Relaxed point defects in AlO2Zn2N (P63mc)

Each is one defect in a periodic cell, named by the atoms that it adds and removes. Nearby atoms may have rearranged, and its site needn't be the most stable one. Unless it was free, the lattice is the bulk crystal's, which may come from another functional.

N in place of one Zn atom (Al18N19O36Zn35, charge -3), loosely relaxed in r2SCAN:
108
Lattice="9.4781 0 0 4.7391 8.2083 0 0 0 15.5815" pbc="T T T"
Al 3.174 1.816 0.035
Al 4.732 4.56 0.04
Al 11.028 4.552 0.002
Al 9.48 7.306 0.022
Al 12.627 7.28 0.048
Al 6.303 1.817 0.058
Al 6.321 7.297 0.059
O 9.477 1.817 1.714
O 7.88 4.571 1.838
O 11.068 4.556 1.845
O 3.191 1.822 1.864
O 6.285 1.821 1.884
O 4.729 4.556 1.864
O 6.309 7.269 1.883
O 9.482 7.301 1.854
O 12.635 7.252 1.872
Zn 1.537 0.937 2.523
Zn 7.94 0.924 2.512
Zn 9.465 3.595 2.513
Zn 3.149 3.64 2.609
Zn 6.327 3.652 2.605
Zn 4.737 6.368 2.633
Zn 7.903 6.371 2.614
Zn 11.045 6.361 2.609
Zn 4.734 0.893 2.654
O 7.88 0.878 4.449
O 1.58 0.893 4.46
O 3.16 3.637 4.52
O 6.329 3.644 4.522
O 9.47 3.629 4.46
O 4.744 6.363 4.537
O 7.901 6.368 4.534
O 11.032 6.363 4.519
O 4.731 0.893 4.555
Zn 3.134 1.806 5.324
Zn 6.336 1.811 5.314
Zn 9.464 1.792 5.259
Zn 4.746 4.538 5.332
Zn 7.92 4.539 5.337
Zn 11.038 4.534 5.309
Zn 6.32 7.303 5.325
Zn 12.625 7.279 5.295
Zn 9.473 7.284 5.355
N 9.45 1.76 7.216
N 3.145 1.8 7.286
N 6.315 1.809 7.27
N 4.736 4.527 7.296
N 7.916 4.528 7.329
N 11.052 4.52 7.279
N 12.624 7.226 7.256
N 6.309 7.265 7.298
N 9.474 7.277 7.323
Al 1.554 0.9 7.839
Al 7.879 0.852 7.776
Al 3.158 3.616 7.8
Al 6.317 3.618 7.834
Al 9.491 3.561 7.779
Al 4.732 6.349 7.798
Al 11.047 6.343 7.807
Al 7.895 6.369 7.83
Al 4.745 0.914 7.853
O 7.761 0.693 9.499
O 9.832 3.421 9.515
O 1.632 0.873 9.592
O 4.701 0.93 9.618
O 3.201 3.642 9.608
O 6.289 3.697 9.615
O 4.723 6.324 9.623
O 11.027 6.32 9.624
O 7.88 6.468 9.64
Zn 3.129 1.795 10.366
Zn 4.75 4.486 10.44
Zn 11.118 4.53 10.425
Zn 12.631 7.268 10.402
Zn 6.219 7.39 10.389
Zn 9.528 7.398 10.383
Zn 7.317 2.165 10.57
Zn 7.754 4.817 10.578
N 8.925 3.32 10.714
O 3.176 1.835 12.321
O 6.38 1.857 12.304
O 11.12 4.591 12.342
O 6.289 7.31 12.317
O 9.487 7.314 12.329
O 12.629 7.253 12.328
O 4.701 4.556 12.362
O 7.701 4.706 12.565
Zn 9.403 3.605 12.705
Zn 1.68 0.876 13.142
Zn 4.788 0.955 13.062
Zn 3.135 3.63 13.149
Zn 4.745 6.38 13.125
Zn 11.034 6.365 13.136
Zn 7.79 0.811 13.174
Zn 6.244 3.616 13.186
Zn 7.892 6.503 13.183
O 9.462 1.753 13.273
N 4.746 0.918 15.096
N 3.161 3.647 15.14
N 9.472 3.727 15.11
N 4.74 6.384 15.132
N 11.056 6.386 15.13
N 1.654 0.875 15.183
N 7.823 0.865 15.199
Al 9.475 1.847 15.217
N 6.3 3.64 15.174
N 7.898 6.415 15.165
Al 7.91 4.567 15.563

N in place of one Zn atom (Al18N19O36Zn35, charge +2, atomic moments summing to 0.8 μB), loosely relaxed in r2SCAN:
108
Lattice="9.4781 0 0 4.7391 8.2083 0 0 0 15.5815" pbc="T T T"
Al 3.149 1.815 0.016
Al 6.299 1.811 0.005
Al 7.881 4.549 0.017
Al 11.048 4.548 0.017
Al 4.732 4.551 0.002
Al 6.304 7.278 0.016
Al 9.465 7.283 0.005
Al 12.621 7.278 0.006
O 6.283 1.814 1.831
O 4.74 4.552 1.839
O 9.459 7.28 1.842
O 12.618 7.263 1.832
O 3.125 1.813 1.883
O 9.418 1.791 1.872
O 7.897 4.539 1.888
O 11.032 4.53 1.884
O 6.301 7.294 1.887
Zn 1.53 0.917 2.474
Zn 9.463 3.599 2.499
Zn 4.736 0.887 2.599
Zn 7.827 0.866 2.627
Zn 6.291 3.615 2.597
Zn 3.176 3.655 2.592
Zn 4.701 6.363 2.597
Zn 7.895 6.378 2.604
Zn 11.041 6.387 2.6
O 7.701 0.798 4.49
O 4.615 0.883 4.522
O 6.317 3.634 4.522
O 3.172 3.655 4.518
O 10.971 6.291 4.522
O 4.727 6.388 4.522
O 7.855 6.359 4.543
O 1.22 1.227 4.969
O 9.569 3.183 4.965
Zn 6.289 1.793 5.298
Zn 4.753 4.567 5.331
Zn 9.46 7.286 5.336
Zn 12.597 7.286 5.298
Zn 3.25 1.921 5.391
Zn 7.78 4.56 5.377
Zn 11.187 4.59 5.392
Zn 6.26 7.194 5.377
N 9.711 1.959 5.558
N 9.587 1.889 6.988
N 3.212 1.855 7.339
N 6.339 1.85 7.289
N 4.767 4.577 7.315
N 7.914 4.582 7.319
N 11.113 4.59 7.339
N 6.347 7.299 7.319
N 9.502 7.31 7.32
N 12.67 7.298 7.289
Al 7.884 0.903 7.699
Al 1.688 0.893 7.769
Al 4.785 0.921 7.827
Al 6.335 3.661 7.826
Al 9.517 3.754 7.769
Al 4.76 6.393 7.826
Al 7.934 6.404 7.837
Al 11.088 6.42 7.826
Al 3.207 3.675 7.86
O 7.994 0.967 9.509
O 4.778 0.924 9.64
O 1.569 0.952 9.562
O 9.508 3.619 9.561
O 6.344 3.66 9.636
O 4.762 6.4 9.636
O 7.923 6.399 9.646
O 11.087 6.412 9.64
O 3.193 3.667 9.663
Zn 3.183 1.83 10.41
Zn 6.384 1.828 10.391
Zn 4.778 4.583 10.448
Zn 7.936 4.561 10.406
Zn 11.075 4.578 10.409
Zn 6.338 7.33 10.407
Zn 9.505 7.313 10.443
Zn 12.673 7.351 10.391
Zn 9.512 1.844 10.452
O 3.147 1.812 12.323
O 6.326 1.812 12.304
O 9.481 1.819 12.348
O 7.907 4.548 12.318
O 11.047 4.547 12.322
O 6.318 7.302 12.32
O 9.474 7.288 12.35
O 12.635 7.299 12.304
O 4.739 4.556 12.355
Zn 1.582 0.9 13.143
Zn 4.738 0.912 13.114
Zn 7.889 0.899 13.12
Zn 3.151 3.637 13.118
Zn 6.324 3.632 13.115
Zn 9.474 3.647 13.139
Zn 4.733 6.391 13.115
Zn 7.888 6.37 13.118
Zn 11.061 6.372 13.114
N 1.563 0.903 15.149
N 4.72 0.903 15.112
N 7.879 0.896 15.11
N 3.149 3.637 15.125
N 6.314 3.638 15.114
N 9.466 3.634 15.145
N 4.731 6.378 15.114
N 7.882 6.371 15.124
N 11.045 6.366 15.113
Al 9.444 1.803 15.58

N in place of one Zn atom (Al18N19O36Zn35, charge -2, atomic moments summing to 0.8 μB), loosely relaxed in r2SCAN:
108
Lattice="9.4781 0 0 4.7391 8.2083 0 0 0 15.5815" pbc="T T T"
Al 3.165 1.818 0.034
Al 4.727 4.564 0.038
Al 7.909 4.566 0.001
Al 11.023 4.553 0.003
Al 9.475 7.303 0.024
Al 12.622 7.284 0.049
Al 6.304 1.819 0.06
Al 6.318 7.301 0.053
O 9.474 1.821 1.709
O 7.883 4.569 1.844
O 11.052 4.556 1.84
O 3.185 1.828 1.862
O 6.286 1.825 1.883
O 4.725 4.559 1.861
O 6.311 7.271 1.875
O 9.477 7.303 1.853
O 12.628 7.257 1.873
Zn 1.534 0.938 2.523
Zn 7.938 0.928 2.523
Zn 9.461 3.589 2.528
Zn 3.139 3.648 2.609
Zn 6.318 3.654 2.606
Zn 4.734 6.377 2.628
Zn 7.901 6.376 2.618
Zn 11.039 6.363 2.615
Zn 4.73 0.901 2.651
O 1.592 0.889 4.464
O 7.898 0.883 4.464
O 3.154 3.636 4.525
O 6.327 3.641 4.526
O 9.474 3.623 4.472
O 4.752 6.366 4.536
O 7.911 6.368 4.538
O 11.042 6.358 4.53
O 4.743 0.892 4.557
Zn 3.146 1.803 5.322
Zn 6.345 1.807 5.313
Zn 9.486 1.787 5.268
Zn 4.741 4.543 5.319
Zn 7.919 4.54 5.32
Zn 11.039 4.532 5.314
Zn 6.33 7.298 5.322
Zn 12.635 7.281 5.294
Zn 9.483 7.285 5.356
N 9.478 1.771 7.241
N 3.168 1.801 7.292
N 6.336 1.81 7.281
N 4.736 4.532 7.289
N 7.91 4.526 7.323
N 11.045 4.513 7.305
N 12.635 7.232 7.264
N 6.324 7.263 7.305
N 9.484 7.274 7.332
Al 1.583 0.895 7.836
Al 4.766 0.91 7.847
Al 7.905 0.854 7.778
Al 3.167 3.616 7.793
Al 6.311 3.624 7.803
Al 9.477 3.569 7.753
Al 11.059 6.347 7.807
Al 4.742 6.353 7.794
Al 7.907 6.364 7.828
O 7.863 0.732 9.517
O 1.673 0.898 9.593
O 4.78 0.936 9.628
O 9.702 3.529 9.592
O 3.193 3.628 9.607
O 6.256 3.7 9.602
O 4.749 6.338 9.62
O 11.05 6.331 9.627
O 7.909 6.405 9.651
Zn 3.191 1.779 10.381
Zn 4.709 4.529 10.439
Zn 11.174 4.555 10.432
Zn 12.656 7.284 10.398
Zn 6.248 7.407 10.383
Zn 9.528 7.381 10.386
Zn 7.044 2.087 10.501
Zn 7.619 4.763 10.576
N 8.909 3.196 10.691
O 3.188 1.839 12.323
O 6.361 1.863 12.309
O 11.091 4.578 12.331
O 12.62 7.246 12.319
O 6.296 7.297 12.306
O 9.486 7.312 12.326
O 4.706 4.561 12.355
O 7.733 4.697 12.483
Zn 9.41 3.633 12.843
Zn 1.679 0.874 13.124
Zn 4.777 0.941 13.093
Zn 4.74 6.393 13.13
Zn 11.033 6.366 13.141
Zn 7.78 0.804 13.172
O 9.454 1.742 13.231
Zn 3.135 3.634 13.151
Zn 6.253 3.629 13.189
Zn 7.891 6.497 13.179
N 4.743 0.919 15.109
N 3.154 3.651 15.136
N 9.465 3.726 15.07
N 4.737 6.388 15.129
N 11.052 6.385 15.127
N 1.648 0.878 15.16
N 7.821 0.868 15.186
Al 9.47 1.836 15.22
N 6.303 3.647 15.163
N 7.892 6.405 15.152

N in place of one Al atom (Al17N19O36Zn36, charge +2), loosely relaxed in r2SCAN:
108
Lattice="9.4781 0 0 4.7391 8.2083 0 0 0 15.5815" pbc="T T T"
Al 3.148 1.903 0.05
Al 4.739 4.556 0.044
Al 6.31 1.898 0.051
Al 7.831 4.522 0.054
Al 11.119 4.521 0.052
Al 6.252 7.25 0.054
Al 9.482 7.295 0.054
Al 12.704 7.259 0.051
O 3.134 1.808 1.826
O 6.332 1.804 1.825
O 7.913 4.547 1.83
O 11.031 4.551 1.827
O 6.317 7.314 1.829
O 12.631 7.318 1.826
O 4.734 4.556 1.854
O 9.471 7.293 1.854
O 9.476 1.823 2.019
Zn 4.73 0.907 2.645
Zn 11.051 6.383 2.645
Zn 1.532 0.931 2.684
Zn 7.937 0.934 2.679
Zn 3.141 3.638 2.663
Zn 6.322 3.633 2.664
Zn 9.473 3.597 2.683
Zn 4.73 6.393 2.664
Zn 7.893 6.378 2.651
O 4.741 0.92 4.544
O 7.899 6.385 4.549
O 11.064 6.386 4.544
O 1.597 0.905 4.594
O 7.886 0.906 4.591
O 3.161 3.652 4.557
O 6.32 3.652 4.558
O 9.48 3.67 4.594
O 4.742 6.385 4.558
Zn 9.483 7.302 5.345
Zn 3.171 1.828 5.366
Zn 6.315 1.828 5.365
Zn 9.482 1.829 5.359
Zn 4.742 4.564 5.364
Zn 7.898 4.572 5.367
Zn 11.064 4.573 5.365
Zn 6.327 7.292 5.367
Zn 12.638 7.294 5.365
N 9.478 7.297 7.338
N 3.161 1.825 7.351
N 6.314 1.825 7.35
N 9.478 1.823 7.364
N 4.738 4.559 7.354
N 7.894 4.562 7.352
N 11.06 4.562 7.35
N 6.318 7.291 7.352
N 12.637 7.292 7.35
Al 1.587 0.908 7.812
Al 4.74 0.913 7.819
Al 7.893 0.909 7.811
Al 3.159 3.649 7.823
Al 6.321 3.648 7.823
Al 9.479 3.657 7.811
Al 4.74 6.386 7.823
Al 7.901 6.386 7.819
Al 11.058 6.386 7.818
O 1.6 0.902 9.657
O 4.742 0.915 9.66
O 7.882 0.903 9.655
O 3.157 3.648 9.665
O 6.324 3.648 9.665
O 9.48 3.672 9.656
O 4.741 6.39 9.665
O 7.901 6.386 9.66
O 11.061 6.387 9.66
Zn 9.481 1.827 10.283
Zn 3.17 1.827 10.392
Zn 6.314 1.828 10.393
Zn 4.741 4.562 10.384
Zn 7.896 4.57 10.392
Zn 11.065 4.57 10.392
Zn 6.325 7.29 10.392
Zn 9.482 7.299 10.387
Zn 12.638 7.292 10.393
O 9.478 1.824 12.243
O 4.736 4.557 12.32
O 9.476 7.296 12.326
O 3.155 1.822 12.353
O 6.323 1.823 12.355
O 7.898 4.558 12.354
O 11.054 4.558 12.352
O 6.317 7.297 12.355
O 12.64 7.299 12.354
Zn 1.551 0.926 12.958
Zn 7.926 0.927 12.963
Zn 9.476 3.617 12.961
Zn 4.738 0.895 13.103
Zn 3.175 3.658 13.097
Zn 6.296 3.659 13.097
Zn 4.738 6.357 13.098
Zn 7.91 6.391 13.104
Zn 11.043 6.392 13.102
N 4.733 0.919 15.109
N 1.214 1.133 15.094
N 8.273 1.127 15.091
N 9.482 3.223 15.093
N 3.175 3.663 15.09
N 6.303 3.658 15.091
N 4.738 6.361 15.091
N 7.895 6.383 15.111
N 11.069 6.383 15.107
N 9.481 1.826 15.209

N in place of one Al atom (Al17N19O36Zn36, charge +1, atomic moments summing to 0.8 μB), loosely relaxed in r2SCAN:
108
Lattice="9.4781 0 0 4.7391 8.2083 0 0 0 15.5815" pbc="T T T"
Al 3.124 1.88 0.043
Al 6.353 1.885 0.043
Al 7.858 4.501 0.047
Al 11.093 4.5 0.043
Al 4.735 4.561 0.038
Al 6.252 7.293 0.047
Al 9.476 7.3 0.037
Al 12.703 7.292 0.043
O 3.14 1.809 1.83
O 6.331 1.808 1.83
O 11.036 4.55 1.83
O 7.911 4.55 1.835
O 6.316 7.311 1.835
O 9.473 7.293 1.844
O 12.63 7.313 1.83
O 4.734 4.556 1.853
O 9.475 1.822 2.125
Zn 4.734 0.91 2.622
Zn 3.141 3.636 2.647
Zn 6.324 3.634 2.647
Zn 4.731 6.394 2.647
Zn 7.891 6.379 2.627
Zn 11.054 6.379 2.623
Zn 1.549 0.923 2.684
Zn 7.92 0.923 2.682
Zn 9.474 3.616 2.685
O 4.741 0.918 4.531
O 3.162 3.651 4.55
O 7.898 6.385 4.535
O 11.063 6.385 4.532
O 1.61 0.898 4.607
O 7.873 0.898 4.605
O 6.319 3.651 4.55
O 9.48 3.683 4.607
O 4.741 6.385 4.55
Zn 9.481 1.827 5.327
Zn 9.482 7.301 5.33
Zn 3.177 1.828 5.36
Zn 6.309 1.829 5.36
Zn 4.742 4.563 5.352
Zn 7.893 4.575 5.361
Zn 11.069 4.575 5.361
Zn 6.327 7.286 5.361
Zn 12.635 7.287 5.36
N 3.164 1.826 7.346
N 6.313 1.827 7.346
N 9.476 1.823 7.343
N 4.737 4.559 7.344
N 7.893 4.562 7.347
N 11.061 4.563 7.347
N 6.317 7.291 7.347
N 9.476 7.295 7.328
N 12.637 7.29 7.346
Al 1.584 0.912 7.806
Al 4.741 0.912 7.82
Al 7.895 0.911 7.806
Al 3.159 3.649 7.824
Al 6.32 3.65 7.824
Al 9.479 3.652 7.806
Al 4.74 6.385 7.824
Al 7.9 6.386 7.821
Al 11.058 6.387 7.82
O 1.598 0.905 9.643
O 7.886 0.906 9.642
O 9.48 3.669 9.642
O 4.742 0.913 9.655
O 3.16 3.649 9.66
O 6.322 3.649 9.66
O 4.741 6.388 9.66
O 7.902 6.387 9.655
O 11.059 6.388 9.655
Zn 9.482 1.828 10.313
Zn 3.165 1.825 10.399
Zn 6.32 1.825 10.4
Zn 4.742 4.563 10.395
Zn 7.901 4.566 10.399
Zn 11.06 4.567 10.399
Zn 6.324 7.298 10.399
Zn 9.481 7.3 10.399
Zn 12.638 7.299 10.4
O 9.478 1.824 12.239
O 3.154 1.819 12.344
O 6.323 1.82 12.345
O 4.736 4.559 12.326
O 7.902 4.557 12.343
O 11.051 4.559 12.344
O 6.318 7.301 12.343
O 9.476 7.295 12.33
O 12.636 7.302 12.345
Zn 1.542 0.931 13.029
Zn 7.935 0.932 13.03
Zn 9.476 3.606 13.029
Zn 4.738 0.903 13.108
Zn 3.164 3.651 13.101
Zn 6.306 3.653 13.101
Zn 4.737 6.371 13.102
Zn 7.901 6.386 13.109
Zn 11.049 6.387 13.109
N 4.744 0.927 15.113
N 1.258 1.103 15.074
N 8.222 1.099 15.075
N 9.483 3.278 15.075
N 3.172 3.653 15.096
N 6.304 3.658 15.097
N 4.742 6.372 15.097
N 7.89 6.378 15.115
N 11.065 6.382 15.115
N 9.478 1.826 15.27

N in place of one Al atom (Al17N19O36Zn36, charge -1, atomic moments summing to 0.7 μB), loosely relaxed in r2SCAN:
108
Lattice="9.4781 0 0 4.7391 8.2083 0 0 0 15.5815" pbc="T T T"
Al 3.165 1.832 0.025
Al 6.306 1.798 0.014
Al 4.758 4.576 0.02
Al 7.839 4.576 0.032
Al 6.294 7.344 0.011
Al 9.477 7.304 0.006
Al 12.625 7.314 0.008
Al 11.156 4.592 0.057
O 6.285 1.831 1.846
O 7.928 4.545 1.826
O 4.754 4.562 1.848
O 6.332 7.282 1.836
O 9.475 7.287 1.838
O 12.62 7.253 1.841
O 3.174 1.837 1.851
O 11.062 4.551 1.851
O 9.47 1.803 2.53
Zn 1.609 0.897 2.62
Zn 4.732 0.903 2.614
Zn 7.86 0.883 2.584
Zn 3.173 3.642 2.626
Zn 6.336 3.634 2.614
Zn 4.741 6.402 2.606
Zn 7.898 6.376 2.607
Zn 11.046 6.381 2.624
Zn 9.493 3.652 2.675
O 4.736 0.904 4.533
O 3.169 3.654 4.543
O 6.323 3.654 4.533
O 4.743 6.378 4.53
O 7.902 6.372 4.524
O 11.053 6.371 4.539
O 1.657 0.869 4.599
O 7.817 0.862 4.579
O 9.482 3.728 4.627
Zn 9.47 1.807 5.17
Zn 3.178 1.829 5.341
Zn 6.306 1.826 5.33
Zn 4.748 4.564 5.325
Zn 6.328 7.278 5.334
Zn 9.476 7.292 5.32
Zn 12.636 7.28 5.331
Zn 7.887 4.572 5.357
Zn 11.08 4.566 5.361
N 3.165 1.829 7.333
N 6.307 1.828 7.326
N 9.475 1.819 7.266
N 4.739 4.557 7.319
N 7.891 4.563 7.347
N 11.061 4.56 7.349
N 6.315 7.287 7.329
N 9.475 7.291 7.318
N 12.636 7.286 7.327
Al 1.572 0.918 7.773
Al 4.738 0.909 7.81
Al 7.903 0.917 7.77
Al 6.316 3.648 7.816
Al 9.478 3.632 7.786
Al 3.164 3.651 7.817
Al 4.738 6.38 7.811
Al 7.897 6.388 7.818
Al 11.058 6.386 7.816
O 1.58 0.918 9.608
O 4.741 0.906 9.633
O 7.899 0.914 9.604
O 9.48 3.646 9.627
O 3.173 3.657 9.643
O 6.313 3.654 9.642
O 4.741 6.38 9.635
O 7.905 6.394 9.644
O 11.051 6.393 9.641
Zn 3.16 1.823 10.394
Zn 6.327 1.819 10.395
Zn 9.477 1.812 10.374
Zn 4.745 4.569 10.433
Zn 7.899 4.564 10.392
Zn 11.065 4.565 10.392
Zn 6.317 7.312 10.395
Zn 9.481 7.306 10.427
Zn 12.642 7.31 10.393
O 3.159 1.831 12.301
O 6.311 1.826 12.298
O 9.464 1.806 12.285
O 4.742 4.563 12.345
O 7.888 4.568 12.317
O 11.068 4.564 12.316
O 6.306 7.299 12.305
O 9.473 7.295 12.338
O 12.638 7.29 12.297
Zn 9.476 3.626 12.981
Zn 1.552 0.927 13.129
Zn 4.737 0.923 13.129
Zn 3.163 3.631 13.118
Zn 6.316 3.62 13.116
Zn 4.727 6.401 13.123
Zn 7.874 6.403 13.116
Zn 11.073 6.402 13.121
Zn 7.906 0.913 13.169
N 7.7 0.814 15.048
N 1.707 0.9 15.04
N 9.567 3.617 15.031
N 4.714 0.913 15.11
N 6.323 3.643 15.107
N 3.191 3.659 15.111
N 11.034 6.348 15.105
N 4.738 6.389 15.11
N 7.9 6.367 15.104
N 9.576 2.408 15.523

N in place of one Al atom (Al17N19O36Zn36, charge -3, atomic moments summing to 0.7 μB), loosely relaxed in r2SCAN:
108
Lattice="9.4781 0 0 4.7391 8.2083 0 0 0 15.5815" pbc="T T T"
Al 3.076 1.826 0.007
Al 6.306 1.798 0.009
Al 4.73 4.56 0.016
Al 7.788 4.581 0.026
Al 9.463 7.293 0.01
Al 12.622 7.321 0.011
Al 11.126 4.536 0.087
N 9.964 3.06 0.406
O 7.861 4.549 1.834
O 6.333 7.234 1.841
O 6.273 1.838 1.857
O 3.144 1.858 1.855
O 4.749 4.552 1.854
O 11.174 4.69 1.925
O 9.46 7.306 1.855
O 12.633 7.274 1.851
Zn 9.534 3.51 2.368
Zn 1.639 0.837 2.594
Zn 4.702 0.926 2.594
Zn 7.823 0.882 2.572
Zn 6.324 3.637 2.622
Zn 3.163 3.655 2.648
Zn 7.913 6.34 2.606
Zn 4.727 6.394 2.593
Zn 11.046 6.45 2.662
O 9.476 1.67 2.82
O 4.728 0.903 4.524
O 9.485 3.756 4.48
O 4.734 6.371 4.53
O 7.903 6.364 4.532
O 1.72 0.822 4.615
O 7.747 0.84 4.606
O 3.175 3.647 4.576
O 6.309 3.651 4.55
O 11.047 6.389 4.583
Zn 9.473 1.811 4.991
Zn 3.187 1.824 5.344
Zn 6.277 1.828 5.334
Zn 7.928 4.538 5.306
Zn 11.035 4.547 5.31
Zn 4.746 4.568 5.327
Zn 6.327 7.247 5.327
Zn 9.462 7.3 5.316
Zn 12.639 7.275 5.333
N 9.475 1.816 7.2
N 3.164 1.821 7.335
N 6.301 1.82 7.329
N 4.739 4.555 7.321
N 7.89 4.552 7.311
N 11.061 4.551 7.319
N 6.316 7.268 7.325
N 9.474 7.292 7.317
N 12.634 7.276 7.326
Al 1.561 0.908 7.732
Al 7.912 0.914 7.733
Al 9.476 3.62 7.742
Al 4.735 0.905 7.815
Al 3.162 3.644 7.801
Al 6.318 3.641 7.801
Al 4.735 6.377 7.806
Al 7.902 6.373 7.803
Al 11.054 6.376 7.799
O 1.571 0.908 9.569
O 4.739 0.894 9.632
O 7.902 0.909 9.568
O 3.168 3.649 9.621
O 6.324 3.649 9.623
O 9.482 3.632 9.578
O 4.736 6.375 9.623
O 7.912 6.377 9.625
O 11.048 6.387 9.62
Zn 3.143 1.812 10.389
Zn 6.336 1.81 10.396
Zn 9.475 1.809 10.367
Zn 7.918 4.547 10.402
Zn 4.745 4.556 10.419
Zn 11.051 4.554 10.386
Zn 6.321 7.305 10.385
Zn 9.482 7.29 10.448
Zn 12.634 7.309 10.398
O 3.161 1.829 12.284
O 6.308 1.815 12.294
O 9.473 1.806 12.26
O 4.751 4.562 12.32
O 7.914 4.55 12.31
O 11.082 4.575 12.285
O 6.311 7.28 12.279
O 9.479 7.297 12.349
O 12.635 7.294 12.296
Zn 3.16 3.635 13.12
Zn 6.329 3.62 13.118
Zn 9.521 3.599 13.093
Zn 4.73 6.403 13.13
Zn 7.877 6.391 13.136
Zn 1.541 0.919 13.174
Zn 4.723 0.926 13.172
Zn 7.934 0.933 13.218
Zn 11.073 6.384 13.17
N 1.737 0.781 15.029
N 9.368 3.839 15.018
N 7.719 0.824 15.085
N 4.704 0.924 15.146
N 6.274 3.64 15.098
N 3.199 3.658 15.086
N 11.049 6.347 15.142
N 4.727 6.369 15.112
N 7.886 6.359 15.111
Al 6.307 7.308 15.579

Zn in place of one O atom (Al18N18O35Zn37, charge +2), relaxed in r2SCAN:
108
Lattice="9.4781 0 0 4.7391 8.2083 0 0 0 15.5815" pbc="T T T"
Al 9.475 1.823 0.048
Al 4.736 4.559 0.045
Al 9.475 7.296 0.036
Al 3.17 1.835 0.074
Al 6.301 1.837 0.076
Al 7.876 4.565 0.076
Al 11.076 4.566 0.077
Al 6.312 7.278 0.074
Al 12.64 7.275 0.077
O 9.476 7.294 1.847
O 3.154 1.82 1.88
O 6.315 1.822 1.882
O 9.473 1.821 1.861
O 4.734 4.556 1.858
O 7.896 4.557 1.882
O 11.054 4.558 1.882
O 6.315 7.297 1.88
O 12.634 7.293 1.882
Zn 4.734 0.896 2.645
Zn 4.736 6.369 2.649
Zn 7.904 6.388 2.642
Zn 11.042 6.388 2.648
Zn 1.568 0.913 2.662
Zn 7.897 0.911 2.663
Zn 3.163 3.648 2.65
Zn 9.474 3.638 2.662
Zn 6.304 3.652 2.65
O 4.746 0.906 4.549
O 7.914 6.392 4.546
O 1.574 0.918 4.579
O 7.913 0.919 4.58
O 9.482 3.638 4.579
O 3.17 3.652 4.554
O 6.319 3.656 4.554
O 4.748 6.378 4.553
O 11.058 6.389 4.552
Zn 3.18 1.832 5.319
Zn 6.311 1.837 5.319
Zn 4.745 4.562 5.346
Zn 7.892 4.576 5.318
Zn 11.077 4.57 5.319
Zn 6.331 7.281 5.318
Zn 9.487 7.3 5.341
Zn 12.647 7.281 5.319
Zn 9.484 1.826 5.355
N 3.176 1.829 7.307
N 6.307 1.831 7.308
N 4.741 4.558 7.333
N 7.887 4.569 7.306
N 11.074 4.566 7.308
N 6.323 7.277 7.306
N 9.483 7.295 7.33
N 12.641 7.279 7.308
N 9.482 1.822 7.419
Al 1.65 0.872 7.738
Al 7.839 0.875 7.739
Al 9.481 3.724 7.739
Al 4.744 0.912 7.8
Al 3.168 3.65 7.799
Al 6.319 3.652 7.798
Al 4.745 6.378 7.798
Al 7.905 6.385 7.799
Al 11.063 6.385 7.8
O 1.662 0.867 9.595
O 4.748 0.913 9.637
O 7.833 0.872 9.598
Zn 9.489 1.827 9.636
O 3.159 3.645 9.638
O 6.331 3.649 9.637
O 9.483 3.737 9.598
O 4.748 6.391 9.637
O 7.909 6.388 9.634
O 11.066 6.388 9.637
Zn 3.186 1.832 10.388
Zn 6.309 1.838 10.389
Zn 4.745 4.562 10.391
Zn 7.888 4.58 10.391
Zn 11.082 4.576 10.389
Zn 6.332 7.276 10.392
Zn 9.487 7.299 10.391
Zn 12.647 7.278 10.389
Zn 9.458 1.848 12.054
O 3.154 1.831 12.322
O 6.323 1.831 12.324
O 4.739 4.558 12.321
O 7.893 4.556 12.324
O 11.063 4.556 12.322
O 6.31 7.293 12.322
O 9.479 7.297 12.33
O 12.646 7.294 12.323
Zn 4.736 0.916 13.129
Zn 7.894 6.388 13.134
Zn 11.062 6.385 13.13
Zn 3.176 3.658 13.152
Zn 6.3 3.661 13.153
Zn 4.74 6.359 13.153
Zn 7.622 0.748 13.268
Zn 1.844 0.756 13.256
Zn 9.479 3.991 13.274
N 4.739 0.917 15.115
N 3.158 3.648 15.131
N 6.318 3.649 15.132
N 4.739 6.386 15.132
N 7.894 6.383 15.119
N 11.061 6.383 15.117
N 1.586 0.909 15.154
N 7.887 0.907 15.161
N 9.478 3.66 15.162
